Relaxed structures: Pnma MoO3(100) on Pnma GeSe(001)

3 cells of MoO3(100) on 1 of GeSe(001), with [001] along [010]; the film is strained by −1.4% and −3.0% in the plane and +2.4% along its normal. The learned potential PET-MAD placed the film on the substrate, for up to three pairs of terminations. DFT then relaxed up to 6 Å on each side of the interface, with the rest of the substrate held and the rest of the film rigid, and the same atoms of each slab alone.

The strained slab of Pnma MoO3(100) alone (18 Mo and 54 O atoms), relaxed in r2SCAN+rVV10:
72
Lattice="3.7854 0 0 0 10.9043 0 0 0 33.6" pbc="T T F"
O 0.957 0.898 6.698
O 0.957 4.532 6.698
O 0.957 8.167 6.698
Mo 0.856 0.898 8.36
Mo 0.856 4.533 8.36
Mo 0.856 8.168 8.36
O 2.9 0.9 8.64
O 2.9 4.535 8.64
O 2.9 8.17 8.64
O 1.106 2.717 8.926
O 1.105 6.352 8.925
O 1.106 9.987 8.926
O 1.049 0.898 10.823
O 1.049 4.533 10.823
O 1.049 8.168 10.823
O 3.041 2.716 11.101
O 3.041 6.351 11.101
O 3.041 9.986 11.101
Mo 1.304 2.715 11.384
Mo 1.304 6.35 11.384
Mo 1.304 9.985 11.384
O 1.199 2.715 13.05
O 1.199 6.35 13.05
O 1.199 9.985 13.05
O 3.091 0.899 13.682
O 3.091 4.534 13.682
O 3.091 8.169 13.682
Mo 3.195 0.911 15.352
Mo 3.195 4.545 15.352
Mo 3.195 8.18 15.352
O 1.145 0.969 15.629
O 1.145 4.603 15.629
O 1.145 8.238 15.629
O 2.947 2.751 15.914
O 2.947 6.385 15.914
O 2.947 10.02 15.914
O 2.975 0.925 17.788
O 2.975 4.56 17.788
O 2.975 8.194 17.788
O 0.984 2.715 18.077
O 0.984 6.349 18.077
O 0.984 9.984 18.077
Mo 2.721 2.755 18.351
Mo 2.721 6.39 18.351
Mo 2.721 10.025 18.351
O 2.827 2.764 20.02
O 2.827 6.398 20.02
O 2.827 10.033 20.02
O 0.931 0.946 20.653
O 0.931 4.58 20.653
O 0.931 8.215 20.653
Mo 0.833 0.945 22.32
Mo 0.833 4.579 22.32
Mo 0.833 8.214 22.32
O 2.882 0.943 22.609
O 2.882 4.578 22.609
O 2.882 8.213 22.609
O 1.078 2.76 22.878
O 1.078 6.395 22.878
O 1.078 10.03 22.878
O 1.031 0.942 24.774
O 1.031 4.577 24.774
O 1.031 8.212 24.774
O 3.013 2.762 25.07
O 3.013 6.397 25.07
O 3.013 10.032 25.07
Mo 1.269 2.754 25.348
Mo 1.269 6.389 25.348
Mo 1.269 10.024 25.348
O 1.167 2.754 27.009
O 1.167 6.389 27.009
O 1.167 10.024 27.009
